Relaxed crystal structures

Mn5Al (P4/mmm), relaxed in r2SCAN:
{"group": "P4/mmm", "cell": {"a": 2.794, "c": 10.775}, "sites": [["Al", "1a", 0, 0, 0], ["Mn", "2h", 0.5, 0.5, 0.1631], ["Mn", "2g", 0, 0, 0.3281], ["Mn", "1d", 0.5, 0.5, 0.5]]}
